Relaxed surfaces of Ti31S32 (Cm)

Miller indices refer to the conventional cell with roughly a = 8.6 Å, b = 3.3 Å, c = 67.7 Å, beta = 94.1°. A slab's termination, or an adsorbate's site, needn't be the most stable one. Unless it was free, the lattice is the bulk crystal's, which may come from another functional.

A (001) slab (32 S and 31 Ti atoms), relaxed in r2SCAN with the first 53 atoms held:
63
Lattice="3.264 0 0 1.632 4.2856 0 0 0 80.3861" pbc="T T F"
Ti 3.264 0.992 11.828
S 1.632 1.578 13.602
Ti 3.264 3.407 13.955
S 1.632 3.989 15.725
Ti 1.632 1.533 16.078
S 3.264 2.116 17.848
Ti 1.632 3.947 18.201
S 1.632 0.244 19.971
Ti 3.264 2.075 20.324
S 1.632 2.658 22.093
Ti 1.632 0.204 22.446
S 3.264 0.786 24.215
Ti 1.632 2.617 24.569
S 3.264 3.2 26.338
Ti 3.264 0.745 26.691
S 1.632 1.328 28.46
Ti 3.264 3.159 28.814
S 1.632 3.742 30.583
Ti 1.632 1.287 30.936
S 3.264 1.87 32.705
Ti 1.632 3.701 33.058
S 3.264 4.283 34.828
Ti 3.264 1.829 35.181
S 1.632 2.411 36.95
Ti 3.264 4.242 37.303
S 3.264 0.539 39.072
Ti 1.632 2.37 39.426
S 3.264 2.953 41.195
Ti 3.264 0.498 41.548
S 1.632 1.08 43.317
Ti 3.264 2.912 43.671
S 1.632 3.494 45.44
Ti 1.632 1.039 45.793
S 3.264 1.622 47.562
Ti 1.632 3.453 47.916
S 3.264 4.035 49.685
Ti 3.264 1.58 50.038
S 1.632 2.162 51.808
Ti 3.264 3.994 52.161
S 3.264 0.29 53.93
Ti 1.632 2.121 54.283
S 3.264 2.703 56.053
Ti 3.264 0.249 56.406
S 1.632 0.831 58.175
Ti 3.264 2.662 58.529
S 1.632 3.244 60.298
Ti 1.632 0.79 60.652
S 3.264 1.371 62.421
Ti 1.632 3.203 62.775
S 3.264 3.784 64.544
Ti 3.264 1.331 64.899
S 1.632 1.905 66.667
Ti 3.264 3.741 67.022
S 1.632 2.936 7.161
Ti 1.632 0.366 7.702
S 3.264 1.024 9.366
Ti 1.632 2.877 9.662
S 3.264 3.448 11.475
S 3.264 0.024 68.809
Ti 1.632 1.875 69.128
S 3.264 2.334 70.866
Ti 1.632 4.274 71.515
S 1.632 0.375 73.064

A (312) slab (160 S and 155 Ti atoms), relaxed in r2SCAN with the first 126 atoms held:
315
Lattice="6.5067 0 0 1.7394 67.9553 0 0 0 26.1214" pbc="T T F"
S 7.021 29.174 11.045
S 4.56 31.321 10.961
Ti 3.657 40.225 10.967
S 2.976 27.028 11.129
Ti 2.073 35.931 11.135
Ti 6.118 38.078 11.051
S 5.437 24.881 11.213
Ti 4.534 33.784 11.219
S 1.391 22.734 11.296
Ti 6.995 31.637 11.303
S 3.852 20.587 11.38
Ti 2.949 29.49 11.387
S 1.559 1.771 11.523
S 2.267 16.293 11.548
S 6.313 18.44 11.464
Ti 5.41 27.343 11.471
S 4.728 14.146 11.632
Ti 3.825 23.049 11.639
Ti 1.364 25.196 11.555
S 5.775 67.538 11.62
S 0.683 11.999 11.716
Ti 6.286 20.903 11.722
S 1.754 65.426 11.736
S 3.146 9.852 11.802
Ti 2.24 18.756 11.806
S 4.222 63.278 11.829
S 5.611 7.704 11.891
Ti 4.701 16.609 11.89
S 6.687 61.129 11.917
Ti 6.506 -0.002 12.016
S 1.575 5.553 11.986
Ti 0.655 14.462 11.974
S 2.643 58.982 12.002
S 4.065 3.519 12.116
Ti 5.578 10.166 12.142
Ti 3.116 12.315 12.057
S 5.104 56.835 12.087
Ti 4.196 65.746 12.089
Ti 1.531 8.015 12.225
S 7.566 54.688 12.171
Ti 6.659 63.595 12.175
Ti 4.001 5.868 12.319
S 5.981 50.393 12.339
S 3.52 52.54 12.255
Ti 5.077 59.298 12.345
Ti 2.616 61.446 12.261
Ti 6.445 3.582 12.366
S 1.936 48.246 12.424
Ti 7.539 57.15 12.429
S 4.397 46.099 12.508
Ti 3.493 55.003 12.513
S 6.858 43.952 12.592
Ti 5.954 52.856 12.597
S 2.813 41.805 12.676
Ti 1.909 50.709 12.682
S 1.228 37.511 12.844
S 5.274 39.658 12.76
Ti 6.831 46.415 12.85
Ti 4.37 48.562 12.766
S 3.689 35.364 12.928
Ti 2.786 44.268 12.934
S 6.15 33.218 13.012
Ti 5.247 42.121 13.018
S 2.104 31.071 13.096
Ti 1.201 39.974 13.102
S 4.565 28.924 13.18
Ti 3.662 37.827 13.186
S 2.981 24.63 13.348
S 7.026 26.777 13.264
Ti 6.123 35.68 13.27
S 5.442 22.483 13.432
Ti 4.539 31.386 13.438
Ti 2.078 33.533 13.354
S 1.396 20.336 13.515
Ti 7 29.239 13.522
S 3.857 18.19 13.599
Ti 2.954 27.093 13.606
S 5.61 1.52 13.659
S 6.318 16.043 13.683
Ti 5.415 24.946 13.69
S 2.272 13.896 13.767
Ti 1.369 22.799 13.774
S 3.319 67.288 13.755
S 0.69 9.601 13.937
S 4.734 11.749 13.852
Ti 6.291 18.505 13.941
Ti 3.83 20.652 13.858
S 5.804 65.176 13.871
S 3.155 7.453 14.026
Ti 2.245 16.358 14.025
S 1.766 63.027 13.964
S 5.626 5.303 14.121
Ti 4.706 14.211 14.109
S 6.693 58.731 14.138
S 4.231 60.879 14.053
Ti 0.66 12.064 14.192
S 2.648 56.584 14.222
Ti 1.74 65.495 14.224
Ti 5.789 67.703 14.151
S 1.609 3.269 14.251
Ti 3.122 9.916 14.277
S 5.11 54.437 14.306
Ti 4.203 63.344 14.31
Ti 5.582 7.764 14.36
S 7.571 52.29 14.39
Ti 6.667 61.196 14.396
Ti 3.988 3.331 14.501
Ti 1.545 5.617 14.454
S 3.525 50.143 14.475
Ti 2.621 59.047 14.48
S 1.941 45.849 14.643
S 5.986 47.996 14.559
Ti 7.544 54.752 14.649
Ti 5.083 56.9 14.565
S 4.402 43.701 14.727
Ti 3.498 52.605 14.733
S 6.863 41.555 14.811
Ti 5.959 50.458 14.817
S 2.818 39.408 14.895
Ti 1.914 48.311 14.901
S 5.279 37.261 14.979
Ti 4.375 46.164 14.985
S 3.694 32.967 15.147
S 1.233 35.114 15.063
Ti 6.836 44.017 15.069
Ti 2.791 41.87 15.153
S 3.938 67.761 7.185
S 6.597 65.823 7.421
S 2.595 63.749 7.503
S 5.083 61.616 7.587
S 7.561 59.478 7.666
S 5.99 55.193 7.834
S 3.525 57.336 7.751
S 1.947 53.048 7.918
Ti 4.416 0.17 7.988
S 4.409 50.903 8.002
Ti 2.437 66.14 7.985
S 6.87 48.756 8.086
Ti 7.44 61.857 8.125
Ti 4.938 63.991 8.058
S 2.824 46.609 8.171
Ti 3.412 59.718 8.205
S 1.236 42.311 8.345
S 5.283 44.46 8.257
Ti 5.883 57.577 8.285
Ti 1.842 55.433 8.368
S 6.155 38.018 8.536
S 3.695 40.163 8.451
Ti 6.767 51.142 8.535
Ti 4.305 53.288 8.452
S 2.109 35.873 8.621
Ti 2.722 48.996 8.619
S 4.571 33.733 8.701
Ti 5.183 46.847 8.704
S 7.034 31.587 8.781
Ti 7.642 44.699 8.789
S 3.574 2.213 8.891
S 5.45 27.292 8.947
S 2.988 29.441 8.864
Ti 3.595 42.549 8.88
S 1.405 25.146 9.031
Ti 6.054 40.404 8.97
S 3.866 22.998 9.115
Ti 4.468 36.115 9.144
Ti 2.007 38.256 9.06
S 6.327 20.852 9.199
Ti 6.931 33.969 9.227
S 2.281 18.705 9.283
Ti 2.883 31.827 9.303
S 4.742 16.558 9.366
Ti 5.348 29.676 9.381
S 3.16 12.267 9.534
S 0.697 14.411 9.45
Ti 3.764 25.383 9.549
Ti 1.302 27.531 9.464
S 8.077 67.863 9.478
S 5.625 10.118 9.62
Ti 6.225 23.237 9.632
S 4.121 65.644 9.637
Ti 2.346 0.226 9.746
S 0.182 3.89 9.704
S 1.595 7.989 9.698
Ti 2.179 21.09 9.716
S 6.636 63.496 9.716
S 4.088 5.842 9.806
Ti 4.64 18.943 9.8
S 2.612 61.353 9.798
Ti 0.595 16.796 9.883
S 5.084 59.21 9.882
Ti 6.578 65.963 9.937
Ti 3.055 14.653 9.968
S 3.507 54.922 10.049
S 7.55 57.066 9.965
Ti 2.573 63.822 10.018
Ti 1.473 10.374 10.136
Ti 5.521 12.501 10.052
S 5.97 52.776 10.133
Ti 5.058 61.68 10.093
Ti 3.961 8.212 10.212
S 1.925 50.63 10.217
Ti 7.529 59.54 10.172
Ti 2.458 3.664 10.336
Ti 6.439 6.131 10.278
S 4.386 48.483 10.301
Ti 5.953 55.252 10.337
Ti 3.489 57.396 10.254
S 6.847 46.336 10.385
Ti 1.909 53.106 10.42
S 2.8 44.189 10.47
Ti 4.371 50.96 10.504
S 1.211 39.894 10.649
S 5.258 42.041 10.561
Ti 6.833 48.813 10.588
S 3.672 37.747 10.737
Ti 2.787 46.667 10.672
S 6.132 35.6 10.82
Ti 1.2 42.372 10.845
Ti 5.247 44.519 10.758
S 2.087 33.453 10.904
S 6.153 30.821 15.202
S 2.108 28.674 15.284
Ti 5.253 39.734 15.303
S 4.569 26.527 15.367
Ti 1.208 37.587 15.391
S 2.985 22.234 15.535
S 7.031 24.381 15.451
Ti 3.67 35.439 15.476
S 5.446 20.088 15.619
Ti 2.084 31.145 15.636
Ti 6.131 33.293 15.556
S 1.401 17.941 15.702
Ti 4.547 29.001 15.715
S 3.863 15.794 15.786
Ti 7.008 26.854 15.798
S 6.326 13.647 15.87
Ti 2.963 24.708 15.882
S 7.33 67.032 15.938
S 3.155 1.261 15.952
S 4.756 9.351 16.033
S 2.285 11.499 15.956
Ti 1.379 20.415 16.05
Ti 5.424 22.561 15.966
S 0.739 7.209 16.112
Ti 3.84 18.268 16.134
S 3.235 5.011 16.224
Ti 6.302 16.121 16.218
S 3.311 64.959 16.166
Ti 5.738 65.297 16.188
Ti 3.287 67.506 16.215
S 5.733 3.009 16.34
Ti 2.259 13.973 16.303
S 5.836 62.809 16.261
Ti 1.81 63.058 16.284
Ti 4.724 11.826 16.388
S 4.24 58.5 16.44
S 1.77 60.617 16.362
Ti 4.194 60.982 16.371
Ti 0.69 9.666 16.481
S 6.692 56.33 16.53
Ti 2.619 56.665 16.54
Ti 6.693 58.776 16.45
Ti 1.59 3.098 16.623
Ti 5.661 5.386 16.632
Ti 3.172 7.508 16.558
S 2.651 54.197 16.608
Ti 5.097 54.493 16.621
S 5.108 52.04 16.695
Ti 7.545 52.363 16.708
S 7.572 49.901 16.777
Ti 3.507 50.206 16.791
S 5.989 45.61 16.945
S 3.525 47.751 16.861
Ti 5.963 48.068 16.876
S 1.944 43.464 17.026
Ti 4.382 43.782 17.045
Ti 1.922 45.918 16.96
S 4.4 41.329 17.131
Ti 6.842 41.642 17.131
S 6.871 39.181 17.233
Ti 2.808 39.489 17.218
S 2.825 37.03 17.319
Ti 5.264 37.349 17.304
S 5.289 34.886 17.4
Ti 1.227 35.193 17.388
Ti 6.15 30.903 17.532
S 1.241 32.734 17.482
Ti 3.681 33.054 17.471
S 6.167 28.445 17.638
Ti 2.102 28.762 17.614
S 3.707 30.592 17.558
S 2.123 26.302 17.719
Ti 4.567 26.613 17.697
S 4.584 24.154 17.804
Ti 7.026 24.47 17.781
Ti 5.442 20.178 17.948
S 7.046 22.01 17.887
Ti 2.982 22.322 17.864
Ti 1.4 18.031 18.032
S 3.001 19.863 17.971
S 1.422 15.572 18.138
Ti 3.862 15.888 18.116
S 5.464 17.718 18.053
S 0.959 1.127 18.18
S 3.891 13.427 18.217
Ti 6.333 13.738 18.199
S 6.37 11.28 18.309
Ti 2.301 11.589 18.285
Ti 0.772 7.299 18.426
S 2.357 9.129 18.398
Ti 4.798 9.434 18.358
S 0.931 4.809 18.533
S 4.843 6.976 18.478
Ti 5.99 2.918 18.592
Ti 3.416 5.037 18.574
S 4.16 3.349 19.927

A (10-2) slab (96 S and 93 Ti atoms), relaxed in r2SCAN with the first 83 atoms held:
189
Lattice="3.264 0 0 0 68.6079 0 0 0 28.3756" pbc="T T F"
S 1.632 66.844 11.516
Ti 1.632 4.34 11.566
Ti 0 45.323 11.649
S 0 39.205 11.674
S 0 2.499 11.805
Ti 0 8.615 11.8
S 1.632 43.478 11.904
Ti 1.632 49.596 11.878
Ti 1.632 12.889 12.031
S 1.632 6.771 12.053
S 0 47.751 12.134
Ti 0 53.87 12.108
S 0 11.044 12.285
Ti 0 17.163 12.261
Ti 1.632 58.144 12.339
S 1.632 52.024 12.363
S 1.632 15.318 12.516
Ti 1.632 21.436 12.492
S 0 56.298 12.594
Ti 0 62.419 12.582
S 0 19.591 12.746
Ti 0 25.709 12.722
S 1.632 60.57 12.833
S 1.632 23.864 12.977
Ti 1.632 29.982 12.952
S 0 64.719 13.1
S 0 28.137 13.207
Ti 0 34.255 13.182
S 1.632 32.41 13.437
Ti 1.632 38.528 13.412
Ti 1.632 1.815 13.555
Ti 0 42.802 13.642
S 0 36.684 13.667
S 0 0.022 13.769
Ti 0 6.092 13.792
S 1.632 40.957 13.897
Ti 1.632 47.075 13.871
S 1.632 4.249 14.04
Ti 1.632 10.367 14.024
S 0 45.23 14.127
Ti 0 51.348 14.101
S 0 8.522 14.277
Ti 0 14.641 14.254
Ti 1.632 55.622 14.33
S 1.632 49.503 14.356
S 1.632 12.796 14.509
Ti 1.632 18.914 14.484
S 0 53.776 14.586
Ti 0 59.901 14.561
S 0 17.069 14.739
Ti 0 23.187 14.715
S 1.632 58.049 14.819
Ti 1.632 64.315 14.803
Ti 1.632 27.461 14.945
S 1.632 21.343 14.97
S 0 62.321 15.071
S 0 25.616 15.2
Ti 0 31.734 15.175
S 1.632 29.889 15.43
Ti 1.632 36.007 15.405
Ti 1.632 67.84 15.541
Ti 0 40.28 15.635
S 0 34.162 15.66
S 0 66.074 15.732
Ti 0 3.57 15.782
S 1.632 38.435 15.89
Ti 1.632 44.553 15.865
S 1.632 1.729 16.021
Ti 1.632 7.845 16.016
S 0 42.708 16.12
Ti 0 48.826 16.094
Ti 0 12.119 16.247
S 0 6.001 16.269
S 1.632 46.981 16.349
Ti 1.632 53.1 16.324
S 1.632 10.274 16.501
Ti 1.632 16.393 16.477
S 0 51.254 16.579
Ti 0 57.374 16.555
S 0 14.548 16.732
Ti 0 20.666 16.708
S 1.632 55.528 16.81
Ti 1.632 61.649 16.798
S 1.632 3.453 7.495
Ti 0 5.193 7.606
S 0 7.621 7.667
Ti 1.632 9.444 7.771
S 1.632 11.871 7.891
Ti 0 13.706 8.001
S 0 16.134 8.121
Ti 1.632 17.971 8.231
S 1.632 20.401 8.35
Ti 0 22.239 8.461
S 0 61.423 8.512
S 0 24.67 8.58
Ti 1.632 63.196 8.64
Ti 1.632 26.509 8.691
S 1.632 65.477 8.69
S 1.632 28.941 8.81
Ti 0 30.779 8.921
S 0 33.211 9.039
Ti 1.632 35.049 9.149
Ti 0 2.647 9.332
S 1.632 37.48 9.257
Ti 0 39.32 9.351
S 1.632 0.813 9.509
Ti 1.632 6.903 9.54
S 0 41.753 9.481
Ti 1.632 43.591 9.584
S 1.632 46.018 9.745
Ti 0 11.165 9.756
Ti 0 47.85 9.818
S 0 5.059 9.91
Ti 1.632 15.433 9.985
S 0 50.281 9.974
Ti 1.632 52.114 10.046
S 1.632 9.311 10.101
Ti 0 19.704 10.215
S 1.632 54.54 10.215
S 0 13.574 10.33
Ti 0 56.37 10.264
Ti 1.632 60.692 10.323
Ti 1.632 23.975 10.446
S 0 58.764 10.514
Ti 0 65.146 10.524
S 1.632 17.845 10.559
Ti 0 28.247 10.676
S 0 22.116 10.789
Ti 1.632 32.518 10.906
S 1.632 63.107 10.933
S 1.632 26.388 11.019
Ti 0 36.788 11.128
S 0 30.66 11.249
Ti 0 0.045 11.273
Ti 1.632 41.061 11.351
S 1.632 34.932 11.478
S 1.632 18.802 16.93
Ti 1.632 24.942 16.975
S 0 59.783 17.003
S 0 23.077 17.168
Ti 0 29.217 17.208
S 1.632 64.05 17.344
S 1.632 27.352 17.406
Ti 1.632 33.49 17.437
Ti 0 1 17.617
S 0 31.626 17.636
Ti 0 37.761 17.666
Ti 1.632 5.243 17.874
S 1.632 35.898 17.865
Ti 1.632 42.027 17.894
Ti 0 9.513 18.107
S 0 40.167 18.094
Ti 0 46.285 18.118
S 1.632 67.884 18.149
Ti 0 65.879 18.224
S 0 3.498 18.298
Ti 1.632 13.787 18.338
S 1.632 44.43 18.322
Ti 1.632 50.53 18.333
S 1.632 7.773 18.541
S 0 48.682 18.548
Ti 0 18.06 18.552
Ti 0 54.79 18.622
Ti 1.632 59.111 18.633
S 0 12.046 18.771
Ti 1.632 22.327 18.787
S 1.632 52.914 18.772
S 1.632 16.323 18.999
Ti 0 26.604 19.03
Ti 0 63.291 19.041
S 0 20.585 19.222
S 0 57.368 19.176
Ti 1.632 30.88 19.261
S 1.632 61.471 19.325
S 1.632 24.859 19.475
Ti 0 35.153 19.491
S 0 29.138 19.709
Ti 1.632 39.421 19.719
S 1.632 33.411 19.939
Ti 0 43.681 19.946
S 1.632 64.999 19.994
S 0 37.68 20.169
Ti 1.632 47.923 20.166
S 1.632 41.943 20.398
Ti 0 52.123 20.37
Ti 1.632 56.142 20.539
S 0 46.191 20.625
S 1.632 50.407 20.847
S 0 54.508 21.137

A (311) slab (160 S and 155 Ti atoms), relaxed in r2SCAN with the first 147 atoms held:
315
Lattice="6.5067 0 0 -0.7166 67.7382 0 0 0 27.9887" pbc="T T F"
S 3.17 5.183 11.629
Ti 0.666 9.799 11.64
S 5.284 35.009 11.631
S 0.892 64.835 11.634
Ti 2.796 39.622 11.66
S 5.659 3.154 11.823
Ti 3.126 7.651 11.79
S 1.238 32.866 11.782
Ti 5.257 37.479 11.811
S 3.361 62.691 11.794
Ti 0.877 67.37 11.833
S 3.699 30.723 11.934
Ti 5.596 5.508 11.952
Ti 1.211 35.335 11.963
S 5.826 60.546 11.951
Ti 3.335 65.166 11.976
Ti 1.532 3.225 12.071
S 6.16 28.58 12.085
Ti 3.672 33.192 12.114
S 1.781 58.402 12.103
Ti 5.798 63.018 12.13
S 2.114 26.436 12.237
Ti 6.133 31.049 12.266
S 4.243 56.259 12.255
Ti 1.755 60.874 12.284
S 4.575 24.293 12.389
Ti 2.087 28.906 12.417
S 0.197 54.115 12.407
Ti 4.216 58.729 12.436
S 0.53 22.15 12.54
Ti 4.548 26.763 12.569
S 2.659 51.972 12.559
Ti 0.171 56.585 12.588
S 2.991 20.007 12.692
Ti 0.503 24.619 12.721
S 5.12 49.829 12.711
Ti 2.632 54.442 12.739
S 5.451 17.864 12.843
Ti 2.964 22.476 12.872
S 1.074 47.685 12.862
Ti 5.093 52.298 12.891
S 1.406 15.721 12.994
Ti 5.425 20.333 13.023
S 3.536 45.542 13.014
Ti 1.047 50.155 13.043
S 3.867 13.577 13.146
Ti 1.379 18.19 13.175
S 5.997 43.399 13.166
Ti 3.508 48.012 13.194
S 6.328 11.434 13.298
Ti 3.84 16.047 13.326
S 1.951 41.255 13.318
Ti 5.97 45.868 13.346
S 0.698 1.205 13.428
S 2.284 9.29 13.452
Ti 6.3 13.904 13.478
S 4.412 39.112 13.469
Ti 1.924 43.725 13.498
S 4.749 7.146 13.608
Ti 2.255 11.76 13.629
S 0.367 36.969 13.621
Ti 4.385 41.582 13.65
S 2.458 66.759 13.593
S 0.714 5 13.771
Ti 4.717 9.616 13.782
S 2.828 34.826 13.773
Ti 0.34 39.438 13.802
S 4.943 64.652 13.776
Ti 0.67 7.468 13.932
S 5.289 32.683 13.924
S 0.905 62.507 13.936
S 3.203 2.971 13.965
Ti 2.801 37.295 13.953
Ti 4.928 67.187 13.975
Ti 3.14 5.325 14.094
S 1.243 30.539 14.076
Ti 5.262 35.152 14.105
S 3.37 60.363 14.092
Ti 0.879 64.983 14.118
Ti 5.583 3.041 14.213
S 3.704 28.396 14.227
S 5.832 58.219 14.245
Ti 1.216 33.009 14.256
Ti 3.342 62.835 14.272
S 6.165 26.253 14.379
Ti 3.677 30.866 14.408
S 1.787 56.076 14.397
Ti 5.805 60.69 14.426
S 2.119 24.11 14.531
S 4.248 53.932 14.549
Ti 6.138 28.723 14.559
Ti 1.76 58.546 14.578
S 4.58 21.967 14.682
Ti 2.092 26.579 14.711
S 0.203 51.789 14.701
Ti 4.221 56.402 14.73
S 0.534 19.824 14.834
Ti 4.553 24.436 14.863
S 2.664 49.645 14.853
Ti 0.176 54.258 14.881
S 2.995 17.681 14.985
Ti 0.508 22.293 15.014
S 5.125 47.502 15.004
Ti 2.637 52.115 15.033
S 5.456 15.538 15.136
Ti 2.969 20.15 15.165
S 1.08 45.359 15.156
Ti 5.098 49.972 15.185
S 1.411 13.394 15.288
Ti 5.429 18.007 15.317
S 3.541 43.215 15.308
Ti 1.052 47.828 15.336
S 3.872 11.251 15.44
Ti 1.384 15.864 15.468
S 6.002 41.072 15.46
Ti 3.514 45.685 15.488
S 4.748 1.022 15.57
S 6.335 9.107 15.594
Ti 3.844 13.72 15.62
S 1.956 38.929 15.611
Ti 5.975 43.542 15.64
S 2.293 6.963 15.75
S 0.002 66.576 15.735
Ti 6.305 11.577 15.771
S 4.417 36.786 15.763
Ti 1.929 41.398 15.792
S 4.764 4.817 15.913
Ti 2.26 9.432 15.924
S 0.372 34.643 15.915
Ti 4.39 39.255 15.944
S 2.487 64.469 15.918
S 0.747 2.788 16.107
Ti 4.721 7.285 16.074
S 2.833 32.499 16.066
Ti 0.345 37.112 16.095
S 4.955 62.324 16.078
Ti 2.472 67.004 16.117
Ti 0.684 5.141 16.236
S 5.294 30.356 16.218
Ti 2.806 34.969 16.247
S 0.914 60.18 16.234
Ti 4.929 64.799 16.26
Ti 3.127 2.858 16.355
S 1.248 28.213 16.369
Ti 5.267 32.826 16.398
S 3.376 58.036 16.387
Ti 0.886 62.652 16.414
S 5.583 64.961 7.216
S 1.74 62.825 7.445
S 4.231 60.843 7.607
S 0.19 58.714 7.765
S 2.663 56.601 7.907
Ti 1.336 65.108 7.94
Ti 4.085 63.24 7.978
S 5.13 54.466 8.06
S 1.086 52.333 8.209
Ti 0.063 61.089 8.163
Ti 2.543 58.992 8.286
S 3.548 50.194 8.361
Ti 5.018 56.856 8.442
S -0.498 48.054 8.512
Ti 0.98 54.729 8.583
S 1.963 45.913 8.664
Ti 3.443 52.59 8.736
S 4.422 43.768 8.818
Ti 5.906 50.452 8.885
S 0.375 41.625 8.973
Ti 1.86 48.311 9.037
S 2.834 39.482 9.147
S 0.743 67.116 9.088
Ti 4.322 46.168 9.189
S 5.295 37.346 9.295
Ti 0.274 44.025 9.342
S 1.25 35.204 9.443
Ti 2.734 41.879 9.5
S 3.258 64.994 9.465
S 3.712 33.064 9.594
S 6.173 30.917 9.745
Ti 5.192 39.741 9.658
S 5.749 62.801 9.687
Ti 5.718 65.261 9.735
Ti 1.147 37.598 9.814
S 1.75 60.667 9.839
S 2.128 28.776 9.896
S 4.589 26.631 10.048
Ti 3.605 35.462 9.958
S 4.219 58.544 9.98
Ti 1.684 63.135 9.96
Ti 2.93 67.368 10.047
Ti 6.071 33.313 10.104
S 0.182 56.407 10.132
Ti 4.18 61.015 10.123
S 0.544 24.489 10.2
Ti 2.025 31.173 10.254
S 2.645 54.274 10.28
Ti 0.155 58.881 10.267
S 3.005 22.345 10.351
Ti 4.487 29.028 10.407
S 5.109 52.134 10.432
Ti 2.625 56.752 10.41
S 5.466 20.204 10.502
Ti 0.441 26.887 10.558
S 1.063 49.995 10.583
Ti 5.09 54.613 10.56
S 1.421 18.06 10.654
Ti 2.903 24.742 10.71
S 3.525 47.853 10.734
Ti 1.047 52.475 10.709
S 3.884 15.921 10.804
S 2.761 1.644 10.854
Ti 5.363 22.601 10.861
S 5.985 45.711 10.886
Ti 3.509 50.334 10.859
S 6.347 13.777 10.957
Ti 1.318 20.456 11.013
S 1.938 43.568 11.039
Ti 5.971 48.193 11.01
S 2.319 11.655 11.084
S 4.795 9.511 11.226
Ti 3.779 18.318 11.163
S 4.397 41.425 11.197
Ti 1.925 46.05 11.162
Ti 6.243 16.172 11.316
Ti 4.386 43.907 11.315
S 0.756 7.383 11.364
S 0.35 39.282 11.352
S 4.9 66.971 11.395
Ti 2.2 14.046 11.461
S 2.811 37.138 11.507
Ti 0.339 41.765 11.47
Ti 4.671 11.898 11.614
Ti 3.364 60.507 16.404
S 3.707 26.07 16.491
S 6.169 23.928 16.641
Ti 1.222 30.695 16.615
Ti 5.813 58.373 16.555
S 5.838 55.913 16.725
Ti 1.777 56.218 16.708
S 2.124 21.786 16.791
Ti 3.684 28.552 16.767
S 4.586 19.644 16.943
Ti 6.144 26.409 16.915
S 1.793 53.761 16.858
Ti 4.233 54.08 16.861
S 4.249 51.619 17.013
Ti 0.184 51.931 17.012
S 0.541 17.502 17.094
Ti 2.101 24.269 17.062
S 3.004 15.36 17.244
Ti 4.562 22.126 17.212
S 0.205 49.474 17.163
Ti 2.647 49.783 17.166
S 2.664 47.328 17.315
Ti 5.103 47.643 17.318
S 5.467 13.218 17.395
Ti 0.518 19.984 17.363
Ti 6.298 0.529 17.474
S 1.429 11.078 17.547
Ti 2.979 17.843 17.515
S 5.125 45.187 17.466
Ti 1.059 45.497 17.47
S 1.079 43.042 17.618
Ti 3.519 43.356 17.622
S 3.901 8.939 17.689
Ti 5.442 15.701 17.666
S 2.218 0.864 17.804
S 6.396 6.806 17.837
Ti 1.399 13.56 17.818
S 3.541 40.901 17.769
Ti 5.98 41.212 17.773
S 6.002 38.759 17.92
Ti 1.934 39.072 17.925
S 4.081 66.362 17.898
S 2.417 4.636 18.026
Ti 3.865 11.421 17.967
Ti 6.34 9.272 18.128
S 1.959 36.619 18.072
Ti 4.397 36.931 18.076
S 4.86 2.546 18.209
S 4.421 34.479 18.219
Ti 0.353 34.795 18.229
Ti 2.324 7.122 18.272
Ti 4.833 4.989 18.401
S 0.369 32.347 18.392
Ti 2.81 32.663 18.382
Ti 0.772 2.841 18.548
Ti 5.287 30.51 18.536
S 2.842 30.206 18.559
S 5.302 28.057 18.709
Ti 1.233 28.378 18.689
Ti 3.704 26.229 18.818
S 1.261 25.919 18.853
S 3.722 23.777 19.001
Ti 6.162 24.094 18.967
S 6.186 21.638 19.149
Ti 2.122 21.949 19.117
S 2.141 19.497 19.301
Ti 4.581 19.813 19.268
S 4.605 17.359 19.45
Ti 0.54 17.671 19.419
S 0.564 15.221 19.602
Ti 3.002 15.536 19.57
S 3.036 13.085 19.748
Ti 5.475 13.396 19.72
S 5.516 10.951 19.905
Ti 1.44 11.262 19.871
S 0.028 0.975 20.032
Ti 3.948 9.114 20.01
Ti 6.413 7.016 20.148
S 1.51 8.817 20.058
S 3.995 6.68 20.206
S 0.047 4.559 20.353
Ti 2.534 4.798 20.378
Ti 5.055 2.721 20.492
S 3.221 3.152 21.812
